Relaxed structures from a DFT study of interstitial Na at the Si core of the basal 90° Shockley partial in SiC (P63mc)

They can include metastable forms and reference structures, such as a clean host or a free molecule. Learned potentials proposed many of the starting structures, and made any amorphous part.

The defect in the dipole's cell (C448NaSi448, charge +1), relaxed in r2SCAN:
897
Lattice="19.5527 -20.1928 -1.5565 17.7566 20.1928 1.5522 0 0 12.3107" pbc="T T T"
Si 8.975 -2.386 -0.185
C 8.89 -5.504 -0.063
C 17.587 -17.965 -0.011
Si 19.379 -17.341 -0.007
C 19.458 -15.449 -0.009
Si 15.942 -14.793 -0.01
Si 21.247 -14.823 -0.011
C 15.97 -12.905 -0.011
C 21.284 -12.921 -0.013
Si 14.205 -12.274 -0.011
Si 19.513 -12.288 -0.011
Si 24.853 -12.311 -0.02
C 14.203 -10.402 -0.012
C 19.519 -10.396 -0.011
C 24.865 -10.398 -0.014
Si 12.428 -9.789 -0.013
Si 17.741 -9.766 -0.011
Si 23.082 -9.758 -0.012
Si 28.434 -9.764 -0.017
C 12.41 -7.917 -0.019
C 17.718 -7.874 -0.01
C 23.073 -7.846 -0.01
C 28.444 -7.829 -0.011
Si 8.883 -7.352 -0.035
Si 14.169 -7.283 -0.012
Si 19.486 -7.242 -0.009
Si 24.853 -7.204 -0.01
Si 30.241 -7.214 -0.017
C 14.128 -5.407 -0.009
C 19.431 -5.352 -0.008
C 24.823 -5.289 -0.005
C 30.275 -5.292 -0.022
Si 10.644 -4.887 -0.019
Si 5.413 -4.812 -0.021
Si 15.87 -4.749 -0.007
Si 21.193 -4.708 -0.009
Si 32.115 -4.728 -0.012
Si 26.61 -4.635 0.03
C 10.653 -3.056 -0.009
C 5.496 -2.926 -0.019
C 15.769 -2.858 0
C 21.075 -2.811 -0.011
C 32.262 -2.826 -0.011
Si 13.985 -2.254 0.003
Si 3.797 -2.238 0.011
Si 19.253 -2.198 -0.005
Si 30.539 -2.211 -0.023
Si 24.601 -2.112 0.018
C 13.78 -0.367 0.027
C 19.044 -0.312 -0.002
C 36.023 -0.305 -0.005
C 26.536 -2.692 0.094
C 4.06 -0.345 0.071
Si 5.937 0.244 0.123
Si 11.988 0.229 0.07
Si 27.028 0.624 0.442
Si 9.405 0.204 1.201
C 8.074 -3.028 1.362
Si 24.992 0.555 1.432
C 8.967 2.096 1.413
C 20.238 -17.98 1.535
C 22.122 -15.465 1.53
C 16.807 -15.433 1.528
Si 23.922 -14.851 1.522
Si 18.587 -14.808 1.528
C 13.324 -12.882 1.529
C 18.623 -12.913 1.527
C 23.954 -12.939 1.521
Si 16.857 -12.281 1.527
Si 22.179 -12.296 1.526
C 11.548 -10.41 1.527
C 16.858 -10.399 1.527
C 22.19 -10.395 1.527
C 27.54 -10.408 1.522
Si 9.771 -9.806 1.524
Si 15.083 -9.776 1.527
Si 20.407 -9.763 1.528
Si 25.76 -9.757 1.524
C 9.764 -7.943 1.511
C 15.061 -7.894 1.526
C 20.388 -7.863 1.529
C 25.762 -7.831 1.528
Si 11.528 -7.325 1.526
Si 16.821 -7.257 1.529
Si 22.163 -7.229 1.529
Si 27.55 -7.193 1.533
C 6.259 -5.456 1.516
C 11.508 -5.464 1.529
C 16.769 -5.372 1.531
C 22.113 -5.332 1.531
C 27.558 -5.265 1.545
Si 8.031 -4.876 1.457
Si 13.24 -4.787 1.529
Si 18.52 -4.727 1.531
Si 23.883 -4.681 1.533
Si 29.391 -4.663 1.53
C 2.897 -2.871 1.542
C 13.166 -2.897 1.541
C 18.405 -2.834 1.534
C 23.759 -2.783 1.54
C 29.47 -2.75 1.521
Si 6.377 -2.358 1.526
Si 11.395 -2.311 1.525
Si 16.602 -2.217 1.541
Si 21.918 -2.174 1.535
Si 33.164 -2.178 1.544
C 21.675 -0.291 1.535
C 33.385 -0.284 1.51
Si 19.875 0.33 1.542
Si 35.184 0.337 1.53
C 14.377 2.178 1.55
C 19.714 2.222 1.543
Si 5.186 2.797 1.544
Si 10.751 2.757 1.515
Si 16.147 2.822 1.546
Si 21.455 2.869 1.543
Si 31.869 2.901 1.545
C 5.25 4.698 1.536
C 10.687 4.66 1.531
C 16.064 4.713 1.543
C 21.39 4.752 1.547
C 31.922 4.782 1.544
Si 7.058 5.308 1.508
Si 12.467 5.315 1.539
Si 17.833 5.356 1.543
C 7.078 7.231 1.527
C 12.443 7.226 1.541
C 17.796 7.251 1.544
C 23.115 7.286 1.549
C 28.423 7.325 1.544
Si 10.654 7.852 1.537
Si 16.012 7.869 1.543
Si 21.338 7.89 1.546
C 10.658 9.772 1.541
C 16.008 9.763 1.544
C 21.328 9.767 1.543
C 26.642 9.778 1.539
Si 14.231 10.397 1.544
Si 19.558 10.397 1.544
Si 24.866 10.386 1.541
C 14.256 12.304 1.546
C 19.574 12.287 1.544
C 24.866 12.251 1.535
Si 16.046 12.925 1.546
Si 21.349 12.899 1.542
C 16.105 14.821 1.549
C 21.393 14.781 1.543
Si 17.902 15.448 1.549
C 11.154 -0.421 1.592
C 1.353 -0.317 1.552
C 16.384 -0.331 1.558
Si 3.16 0.303 1.568
Si 14.563 0.285 1.583
Si 29.963 0.421 1.552
C 3.358 2.195 1.551
C 30.086 2.297 1.56
C 24.885 2.407 1.562
Si 26.641 3.02 1.622
C 26.656 4.862 1.58
Si 23.138 5.411 1.555
Si 28.422 5.465 1.551
Si 26.647 7.92 1.55
C 18.019 17.344 1.556
Si 16.277 17.993 1.553
Si 27.63 -2.119 1.66
C 28.12 -0.215 1.743
C 6.749 -0.522 1.758
C 8.279 -0.527 2.472
Si 8.81 -2.357 2.905
Si 8.883 -7.339 3.045
C 8.879 -5.48 3.02
Si 10.618 -4.831 3.049
Si 24.658 -2.121 3.049
C 24.384 -0.239 3.017
C 30.828 -0.248 3.027
Si 7.943 2.719 2.972
C 7.955 4.643 3.026
C 17.579 -17.965 3.067
Si 19.373 -17.34 3.07
C 19.454 -15.448 3.068
Si 15.951 -14.781 3.068
Si 21.244 -14.823 3.066
C 15.976 -12.898 3.067
C 21.282 -12.921 3.065
Si 14.208 -12.276 3.069
Si 19.511 -12.288 3.066
Si 24.855 -12.313 3.058
C 14.205 -10.405 3.067
C 19.519 -10.397 3.067
C 24.866 -10.399 3.063
Si 12.431 -9.794 3.065
Si 17.74 -9.768 3.067
Si 23.083 -9.759 3.065
Si 28.434 -9.763 3.064
C 12.417 -7.927 3.059
C 17.717 -7.875 3.068
C 23.074 -7.846 3.067
C 28.444 -7.83 3.072
Si 14.171 -7.284 3.063
Si 19.485 -7.244 3.068
Si 24.855 -7.205 3.068
Si 30.238 -7.21 3.074
C 14.13 -5.408 3.064
C 19.429 -5.354 3.07
C 24.827 -5.291 3.068
C 30.267 -5.288 3.081
Si 5.413 -4.817 3.065
Si 15.87 -4.747 3.07
Si 21.191 -4.71 3.07
Si 32.097 -4.703 3.074
Si 26.616 -4.636 3.08
C 5.502 -2.94 3.073
C 10.576 -2.937 3.056
C 15.765 -2.854 3.077
C 21.068 -2.817 3.072
C 32.194 -2.803 3.076
C 26.556 -2.698 3.094
Si 3.793 -2.247 3.081
Si 13.975 -2.248 3.085
Si 19.25 -2.199 3.075
Si 30.425 -2.113 3.074
C 13.694 -0.366 3.14
C 3.978 -0.349 3.11
C 19.034 -0.315 3.074
C 36.015 -0.303 3.08
Si 5.771 0.241 3.146
Si 0.517 0.322 3.096
Si 17.235 0.312 3.086
Si 22.525 0.363 3.059
Si 32.579 0.362 3.056
C 6.071 2.132 3.067
C 11.659 2.12 3.086
C 17.063 2.205 3.083
C 22.34 2.249 3.087
C 32.713 2.255 3.078
Si 2.494 2.831 3.094
Si 13.449 2.782 3.09
Si 18.815 2.845 3.08
Si 24.05 2.943 3.114
Si 34.492 2.872 3.078
Si 29.274 3.007 3.099
C 13.374 4.681 3.08
C 18.736 4.731 3.082
C 24.022 4.81 3.107
C 29.297 4.854 3.084
Si 9.758 5.279 3.065
Si 15.153 5.335 3.082
Si 20.493 5.377 3.085
Si 31.07 5.439 3.084
Si 25.773 5.456 3.116
C 9.758 7.208 3.075
C 15.121 7.238 3.082
C 20.46 7.264 3.084
C 25.766 7.317 3.094
Si 7.978 7.862 3.069
Si 13.332 7.858 3.082
Si 18.68 7.879 3.082
Si 23.989 7.909 3.088
Si 29.309 7.921 3.084
C 13.333 9.766 3.083
C 18.672 9.765 3.082
C 23.982 9.772 3.081
Si 11.555 10.414 3.081
Si 16.9 10.397 3.083
Si 22.21 10.393 3.081
C 11.573 12.34 3.085
C 16.922 12.296 3.085
C 22.218 12.271 3.08
Si 13.375 12.939 3.087
Si 18.704 12.917 3.084
Si 23.991 12.87 3.074
C 13.426 14.839 3.092
C 18.76 14.807 3.087
Si 20.546 15.427 3.085
Si 15.239 15.46 3.09
C 15.357 17.36 3.095
Si 18.923 17.979 3.096
Si 11.817 0.219 3.187
C 27.521 2.385 3.155
Si 27.871 0.577 3.461
Si 8.341 0.214 4.293
C 8.061 -3.007 4.496
Si 29.973 0.544 4.481
C 8.796 2.082 4.503
C 20.236 -17.978 4.607
C 22.121 -15.464 4.604
C 16.805 -15.435 4.607
Si 18.586 -14.809 4.607
Si 23.921 -14.849 4.597
C 13.321 -12.89 4.608
C 18.622 -12.914 4.606
C 23.954 -12.938 4.597
Si 16.856 -12.281 4.607
Si 22.178 -12.296 4.602
C 11.549 -10.41 4.604
C 16.858 -10.399 4.607
C 22.19 -10.395 4.604
C 27.539 -10.41 4.599
Si 9.772 -9.806 4.599
Si 15.083 -9.775 4.605
Si 20.407 -9.762 4.605
Si 25.76 -9.757 4.602
C 9.765 -7.945 4.584
C 15.06 -7.892 4.604
C 20.39 -7.861 4.607
C 25.76 -7.831 4.607
Si 11.527 -7.322 4.589
Si 16.82 -7.257 4.606
Si 22.166 -7.226 4.607
Si 27.545 -7.185 4.612
C 6.26 -5.462 4.597
C 11.507 -5.459 4.582
C 16.767 -5.373 4.609
C 22.12 -5.326 4.608
C 27.535 -5.247 4.624
Si 8.023 -4.867 4.556
Si 13.246 -4.798 4.603
Si 18.519 -4.728 4.609
Si 23.895 -4.673 4.607
Si 29.341 -4.61 4.607
C 2.901 -2.866 4.622
C 13.18 -2.919 4.613
C 18.401 -2.835 4.612
C 23.798 -2.768 4.6
C 29.338 -2.63 4.601
Si 11.414 -2.364 4.626
Si 6.381 -2.298 4.609
Si 16.602 -2.218 4.616
Si 21.933 -2.174 4.604
Si 33.14 -2.176 4.611
C 1.37 -0.317 4.642
C 16.397 -0.332 4.624
C 21.677 -0.294 4.585
C 33.369 -0.283 4.609
Si 14.588 0.287 4.64
Si 19.875 0.329 4.604
Si 35.171 0.337 4.619
Si 25.106 0.393 4.608
C 3.372 2.189 4.635
C 14.392 2.18 4.623
C 19.71 2.221 4.619
C 24.95 2.288 4.637
C 30.14 2.392 4.624
Si 10.681 2.684 4.599
Si 5.206 2.783 4.628
Si 16.154 2.825 4.621
Si 21.449 2.869 4.622
Si 31.894 2.938 4.62
C 10.654 4.62 4.61
C 5.258 4.688 4.616
C 16.068 4.714 4.62
C 21.386 4.753 4.624
C 31.94 4.808 4.62
Si 7.065 5.294 4.588
Si 12.45 5.295 4.616
Si 17.835 5.357 4.621
Si 23.131 5.423 4.633
Si 28.422 5.452 4.634
C 7.08 7.223 4.604
C 12.435 7.215 4.618
C 17.797 7.252 4.621
C 23.111 7.294 4.627
C 28.423 7.317 4.624
Si 10.652 7.853 4.614
Si 16.012 7.869 4.62
Si 21.335 7.893 4.623
Si 26.649 7.918 4.629
C 10.658 9.772 4.618
C 16.008 9.764 4.621
C 21.326 9.768 4.621
C 26.642 9.776 4.617
Si 14.232 10.4 4.622
Si 19.557 10.397 4.622
Si 24.867 10.387 4.618
C 14.256 12.307 4.625
C 19.573 12.286 4.622
C 24.867 12.256 4.612
Si 16.046 12.926 4.625
Si 21.349 12.898 4.62
C 16.105 14.821 4.628
C 21.393 14.779 4.622
Si 17.902 15.449 4.628
C 18.018 17.348 4.635
Si 16.274 17.993 4.636
Si 27.378 -2.062 4.68
C 6.597 -0.402 4.688
Si 3.189 0.298 4.668
Si 26.66 2.979 4.685
C 26.658 4.836 4.654
C 11.023 -0.534 4.835
C 26.886 -0.231 4.805
C 9.483 -0.555 5.513
Si 8.975 -2.386 5.97
C 17.585 -17.965 6.141
Si 19.377 -17.341 6.146
C 19.457 -15.449 6.145
Si 15.941 -14.794 6.145
Si 21.246 -14.824 6.144
C 15.969 -12.906 6.145
C 21.284 -12.921 6.142
Si 14.205 -12.274 6.144
Si 19.512 -12.288 6.144
Si 24.853 -12.311 6.135
C 14.203 -10.402 6.143
C 19.519 -10.397 6.144
C 24.865 -10.399 6.14
Si 12.428 -9.79 6.142
Si 17.741 -9.766 6.144
Si 23.082 -9.758 6.143
Si 28.434 -9.765 6.139
C 12.41 -7.917 6.137
C 17.717 -7.874 6.145
C 23.074 -7.846 6.145
C 28.444 -7.834 6.144
Si 8.883 -7.352 6.12
Si 14.169 -7.283 6.143
Si 19.485 -7.243 6.145
Si 24.855 -7.203 6.146
Si 30.238 -7.211 6.137
C 8.89 -5.504 6.092
C 14.127 -5.407 6.146
C 19.43 -5.353 6.147
C 30.263 -5.29 6.132
Si 10.644 -4.887 6.136
Si 5.413 -4.812 6.134
Si 15.87 -4.749 6.148
Si 21.191 -4.709 6.145
Si 32.088 -4.693 6.143
C 10.653 -3.056 6.146
C 5.497 -2.926 6.136
C 21.07 -2.814 6.141
C 32.169 -2.785 6.138
Si 19.251 -2.199 6.148
Si 30.381 -2.111 6.125
C 24.222 -0.26 6.107
C 36.022 -0.305 6.149
C 30.645 -0.218 6.08
Si 22.474 0.353 6.131
Si 32.506 0.372 6.125
C 11.686 2.121 6.141
Si 7.954 2.723 6.09
C 7.958 4.646 6.125
Si 9.759 5.282 6.144
Si 7.978 7.861 6.146
C 24.825 -5.287 6.15
Si 26.615 -4.624 6.182
C 15.769 -2.858 6.156
C 26.56 -2.686 6.242
Si 13.984 -2.254 6.158
Si 3.798 -2.238 6.166
Si 24.628 -2.115 6.165
C 13.78 -0.367 6.182
C 4.062 -0.345 6.227
C 19.042 -0.314 6.153
Si 11.987 0.229 6.226
Si 0.511 0.323 6.167
Si 17.229 0.311 6.166
C 6.102 2.141 6.184
C 17.06 2.204 6.163
C 22.338 2.247 6.155
C 32.7 2.256 6.156
C 27.511 2.352 6.234
Si 2.49 2.834 6.167
Si 13.461 2.794 6.153
Si 18.814 2.842 6.16
Si 24.056 2.938 6.16
Si 34.486 2.868 6.159
Si 29.265 2.95 6.179
C 13.379 4.688 6.156
C 18.735 4.73 6.16
C 24.022 4.805 6.163
C 29.29 4.82 6.171
Si 15.156 5.338 6.157
Si 20.493 5.375 6.162
Si 25.776 5.446 6.186
Si 31.062 5.426 6.161
C 9.758 7.21 6.152
C 15.122 7.24 6.158
C 20.46 7.263 6.162
C 25.766 7.311 6.17
Si 13.333 7.857 6.156
Si 18.68 7.879 6.161
Si 23.99 7.907 6.165
Si 29.309 7.922 6.161
C 13.334 9.763 6.158
C 18.672 9.765 6.16
C 23.983 9.771 6.158
Si 11.557 10.411 6.158
Si 16.9 10.397 6.161
Si 22.21 10.392 6.159
C 11.577 12.331 6.161
C 16.922 12.296 6.163
C 22.218 12.27 6.158
Si 13.374 12.944 6.164
Si 18.704 12.917 6.162
Si 23.992 12.867 6.153
C 13.423 14.846 6.167
C 18.76 14.808 6.165
Si 20.546 15.43 6.164
Si 15.234 15.463 6.166
C 15.344 17.363 6.17
Si 18.926 17.98 6.176
Si 5.938 0.244 6.278
Si 27.161 0.538 6.538
Si 9.405 0.204 7.356
C 8.075 -3.028 7.518
Si 8.031 -4.876 7.612
Si 25.063 0.536 7.562
C 8.967 2.096 7.568
C 20.238 -17.98 7.688
C 22.122 -15.465 7.685
C 16.809 -15.432 7.683
Si 23.922 -14.851 7.677
Si 18.588 -14.807 7.683
C 13.324 -12.882 7.684
C 18.623 -12.912 7.682
C 23.954 -12.939 7.676
Si 16.857 -12.28 7.682
Si 22.179 -12.297 7.68
C 11.548 -10.41 7.682
C 16.859 -10.398 7.682
C 22.189 -10.396 7.682
C 27.54 -10.409 7.677
Si 9.771 -9.806 7.679
Si 15.083 -9.776 7.682
Si 20.406 -9.764 7.683
Si 25.759 -9.758 7.679
C 9.764 -7.943 7.667
C 15.061 -7.894 7.681
C 20.387 -7.864 7.684
C 25.761 -7.834 7.684
Si 11.528 -7.325 7.681
Si 16.821 -7.258 7.684
Si 22.161 -7.23 7.684
Si 27.549 -7.198 7.686
C 6.259 -5.456 7.671
C 11.508 -5.464 7.684
C 16.768 -5.373 7.687
C 22.11 -5.334 7.685
C 27.557 -5.275 7.695
Si 13.24 -4.787 7.684
Si 18.52 -4.728 7.686
Si 23.879 -4.683 7.683
Si 29.388 -4.665 7.685
C 2.897 -2.871 7.696
C 13.166 -2.897 7.697
C 18.404 -2.834 7.689
C 23.748 -2.787 7.677
C 29.456 -2.763 7.687
Si 6.377 -2.358 7.681
Si 11.395 -2.311 7.681
Si 16.602 -2.217 7.696
Si 21.914 -2.176 7.682
Si 33.135 -2.177 7.678
Si 27.662 -2.097 7.746
C 11.154 -0.421 7.747
C 1.354 -0.317 7.705
C 16.383 -0.332 7.713
C 21.674 -0.294 7.682
C 33.377 -0.283 7.65
Si 3.16 0.303 7.723
Si 14.563 0.285 7.738
Si 19.876 0.33 7.694
Si 35.178 0.337 7.677
Si 29.929 0.396 7.674
C 3.358 2.195 7.706
C 14.377 2.178 7.705
C 19.715 2.221 7.697
C 30.082 2.288 7.716
C 24.905 2.387 7.713
Si 5.186 2.797 7.699
Si 10.751 2.757 7.67
Si 16.146 2.822 7.701
Si 21.456 2.868 7.696
Si 31.862 2.896 7.7
C 5.25 4.698 7.691
C 10.687 4.66 7.686
C 16.063 4.712 7.698
C 21.389 4.751 7.701
C 26.661 4.845 7.734
C 31.92 4.779 7.7
Si 7.058 5.307 7.664
Si 12.467 5.315 7.695
Si 17.832 5.356 7.698
Si 23.139 5.408 7.708
Si 28.422 5.462 7.705
C 7.078 7.23 7.682
C 12.443 7.226 7.696
C 17.796 7.251 7.699
C 23.115 7.285 7.704
C 28.423 7.323 7.699
Si 10.654 7.852 7.692
Si 16.011 7.869 7.698
Si 21.338 7.89 7.701
Si 26.648 7.919 7.705
C 10.658 9.771 7.696
C 16.007 9.764 7.699
C 21.328 9.766 7.698
C 26.643 9.778 7.694
Si 14.231 10.399 7.699
Si 19.558 10.396 7.699
Si 24.866 10.385 7.696
C 14.255 12.307 7.701
C 19.575 12.286 7.7
C 24.866 12.251 7.691
Si 16.045 12.927 7.701
Si 21.35 12.899 7.697
C 16.103 14.822 7.703
C 21.394 14.78 7.698
Si 17.9 15.448 7.704
C 18.015 17.345 7.71
Si 16.27 17.993 7.707
Si 26.657 2.992 7.764
C 6.749 -0.522 7.913
C 28.156 -0.243 7.907
C 8.279 -0.527 8.627
Si 8.81 -2.357 9.061
C 30.844 -0.251 9.15
Si 7.943 2.719 9.127
C 17.583 -17.964 9.221
Si 19.376 -17.34 9.225
C 19.455 -15.448 9.223
Si 15.955 -14.777 9.223
Si 21.245 -14.822 9.222
C 15.977 -12.896 9.223
C 21.283 -12.92 9.22
Si 14.208 -12.276 9.224
Si 19.512 -12.288 9.222
Si 24.855 -12.313 9.213
C 14.205 -10.405 9.222
C 19.519 -10.397 9.222
C 24.866 -10.4 9.219
Si 12.431 -9.794 9.22
Si 17.74 -9.767 9.222
Si 23.082 -9.76 9.221
Si 28.433 -9.764 9.219
C 12.417 -7.927 9.215
C 17.717 -7.875 9.223
C 23.071 -7.849 9.223
C 28.444 -7.833 9.227
Si 8.883 -7.339 9.201
Si 14.171 -7.284 9.218
Si 19.484 -7.244 9.223
Si 24.851 -7.21 9.222
Si 30.24 -7.216 9.226
C 8.879 -5.48 9.175
C 14.131 -5.408 9.219
C 19.429 -5.354 9.225
C 24.819 -5.299 9.221
C 30.272 -5.302 9.231
Si 5.413 -4.817 9.22
Si 10.618 -4.831 9.204
Si 15.87 -4.747 9.226
Si 21.19 -4.711 9.224
Si 26.605 -4.654 9.213
Si 32.099 -4.706 9.226
C 5.501 -2.94 9.228
C 10.576 -2.937 9.211
C 15.766 -2.854 9.233
C 21.068 -2.817 9.224
C 32.204 -2.806 9.231
C 26.506 -2.721 9.167
Si 3.792 -2.248 9.235
Si 13.975 -2.248 9.24
Si 19.25 -2.199 9.228
Si 24.625 -2.121 9.179
Si 30.433 -2.125 9.219
C 19.034 -0.316 9.227
C 36.015 -0.303 9.228
C 24.377 -0.239 9.151
Si 0.517 0.322 9.248
Si 17.235 0.311 9.241
Si 22.525 0.363 9.2
Si 32.591 0.361 9.199
C 6.071 2.132 9.223
C 11.659 2.12 9.241
C 17.062 2.205 9.237
C 22.342 2.249 9.237
C 32.717 2.255 9.233
Si 2.494 2.831 9.248
Si 13.449 2.782 9.245
Si 18.814 2.845 9.234
Si 34.495 2.873 9.232
Si 29.276 3.01 9.245
C 7.955 4.643 9.181
C 13.374 4.681 9.236
C 18.735 4.731 9.236
C 29.297 4.855 9.24
Si 9.758 5.278 9.22
Si 15.153 5.335 9.238
Si 20.493 5.376 9.238
Si 31.071 5.44 9.238
C 9.758 7.208 9.23
C 15.121 7.238 9.237
C 20.46 7.264 9.239
C 25.766 7.314 9.247
Si 7.978 7.861 9.224
Si 13.332 7.858 9.237
Si 18.68 7.879 9.237
Si 23.99 7.908 9.242
Si 29.309 7.921 9.238
C 13.333 9.765 9.237
C 18.672 9.765 9.237
C 23.982 9.772 9.236
Si 11.555 10.414 9.235
Si 16.9 10.397 9.237
Si 22.21 10.392 9.237
C 11.572 12.339 9.237
C 16.922 12.295 9.239
C 22.218 12.271 9.236
Si 13.372 12.946 9.237
Si 18.704 12.917 9.239
Si 23.991 12.869 9.229
C 13.419 14.848 9.238
C 18.76 14.807 9.241
Si 20.546 15.427 9.239
Si 15.232 15.464 9.241
C 15.342 17.363 9.242
Si 18.923 17.979 9.248
C 13.694 -0.366 9.295
C 3.978 -0.349 9.265
Si 5.771 0.241 9.301
Si 11.817 0.219 9.342
C 27.529 2.374 9.318
Si 24.055 2.937 9.256
C 24.023 4.804 9.257
Si 25.775 5.45 9.263
Si 27.87 0.562 9.615
Si 8.341 0.214 10.448
Si 30.062 0.588 10.589
C 9.765 -7.945 10.739
Si 11.527 -7.322 10.745
C 11.507 -5.459 10.737
Si 8.023 -4.867 10.711
C 8.06 -3.007 10.651
C 29.4 -2.68 10.748
Si 33.172 -2.18 10.749
Si 27.185 -2.137 10.746
C 21.674 -0.292 10.733
Si 25.069 0.4 10.746
C 8.796 2.082 10.658
Si 7.065 5.294 10.743
C 20.237 -17.978 10.763
C 22.121 -15.464 10.759
C 16.809 -15.433 10.762
Si 18.589 -14.808 10.763
Si 23.922 -14.849 10.752
C 13.32 -12.889 10.763
C 18.624 -12.913 10.762
C 23.954 -12.938 10.752
Si 16.858 -12.28 10.763
Si 22.178 -12.296 10.758
C 11.548 -10.41 10.759
C 16.858 -10.398 10.762
C 22.189 -10.395 10.76
C 27.539 -10.41 10.755
Si 9.772 -9.807 10.754
Si 15.083 -9.774 10.761
Si 20.407 -9.763 10.761
Si 25.76 -9.757 10.758
C 15.06 -7.892 10.759
C 20.389 -7.861 10.762
C 25.76 -7.831 10.762
Si 16.82 -7.257 10.762
Si 22.164 -7.227 10.762
Si 27.544 -7.185 10.765
C 6.259 -5.462 10.752
C 16.768 -5.372 10.764
C 22.119 -5.327 10.763
C 27.534 -5.24 10.774
Si 13.246 -4.798 10.758
Si 18.52 -4.727 10.765
Si 23.893 -4.675 10.76
Si 29.356 -4.623 10.753
C 2.9 -2.866 10.776
C 13.18 -2.919 10.768
C 18.404 -2.834 10.768
C 23.793 -2.767 10.751
Si 11.414 -2.364 10.781
Si 6.38 -2.298 10.764
Si 16.603 -2.217 10.772
Si 21.927 -2.172 10.757
C 6.597 -0.402 10.843
C 1.368 -0.317 10.796
C 16.398 -0.332 10.779
C 33.383 -0.286 10.758
Si 3.188 0.298 10.822
Si 14.588 0.287 10.796
Si 19.873 0.329 10.756
Si 35.181 0.338 10.77
C 3.372 2.189 10.79
C 14.393 2.18 10.778
C 19.709 2.221 10.772
C 24.941 2.293 10.791
C 30.152 2.414 10.777
Si 10.681 2.684 10.754
Si 5.206 2.783 10.783
Si 16.154 2.825 10.776
Si 21.448 2.869 10.773
Si 26.652 2.985 10.832
Si 31.91 2.95 10.775
C 10.654 4.62 10.766
C 5.258 4.688 10.771
C 16.068 4.714 10.775
C 21.386 4.753 10.777
C 26.655 4.839 10.806
C 31.945 4.815 10.776
Si 12.45 5.295 10.772
Si 17.835 5.357 10.776
Si 23.131 5.423 10.783
Si 28.421 5.452 10.788
C 7.08 7.223 10.759
C 12.435 7.215 10.773
C 17.798 7.252 10.776
C 23.111 7.294 10.78
C 28.423 7.317 10.78
Si 10.652 7.852 10.769
Si 16.013 7.869 10.775
Si 21.335 7.893 10.778
Si 26.648 7.918 10.783
C 10.658 9.772 10.773
C 16.008 9.764 10.776
C 21.326 9.768 10.776
C 26.642 9.776 10.772
Si 14.232 10.4 10.775
Si 19.557 10.397 10.777
Si 24.867 10.387 10.773
C 14.256 12.307 10.775
C 19.573 12.286 10.777
C 24.867 12.256 10.767
Si 16.046 12.926 10.777
Si 21.349 12.898 10.775
C 16.105 14.821 10.778
C 21.393 14.779 10.776
Si 17.902 15.449 10.78
C 18.018 17.348 10.785
Si 16.273 17.993 10.78
C 26.825 -0.232 10.949
C 11.023 -0.534 10.991
C 9.483 -0.555 11.668
Na 28.676 -0.898 12.005
C 30.725 -0.222 12.244
Si 7.954 2.723 12.246
C 24.202 -0.257 12.263
Si 0.512 0.323 12.323
Si 17.23 0.311 12.321
Si 22.457 0.355 12.285
Si 32.545 0.376 12.286
C 6.101 2.141 12.339
C 11.686 2.121 12.297
C 17.06 2.204 12.318
C 22.33 2.249 12.309
C 32.711 2.26 12.313
Si 2.491 2.834 12.323
Si 13.461 2.794 12.308
Si 18.815 2.843 12.315
Si 24.044 2.947 12.312
Si 34.495 2.872 12.315
Si 29.261 2.952 12.336
C 7.958 4.646 12.281
C 13.379 4.688 12.311
C 18.736 4.73 12.316
C 24.019 4.81 12.316
C 29.288 4.819 12.326
Si 9.759 5.282 12.3
Si 15.157 5.338 12.312
Si 20.494 5.375 12.317
Si 31.063 5.428 12.317
Si 25.773 5.451 12.338
C 9.759 7.211 12.307
C 15.123 7.239 12.314
C 20.461 7.263 12.317
C 25.766 7.314 12.324
Si 7.978 7.861 12.302
Si 13.334 7.857 12.311
Si 18.68 7.879 12.316
Si 23.989 7.908 12.319
Si 29.308 7.923 12.316
C 13.335 9.763 12.313
C 18.672 9.765 12.316
C 23.982 9.772 12.313
Si 11.557 10.409 12.313
Si 16.899 10.397 12.315
Si 22.21 10.392 12.314
C 11.578 12.328 12.316
C 16.921 12.296 12.317
C 22.218 12.27 12.313
Si 13.377 12.936 12.315
Si 18.703 12.918 12.316
Si 23.992 12.867 12.308
C 13.432 14.835 12.316
C 18.759 14.808 12.319
Si 20.546 15.43 12.318
Si 15.242 15.459 12.318
C 15.363 17.358 12.319
Si 18.925 17.98 12.329
C 27.492 2.378 12.393
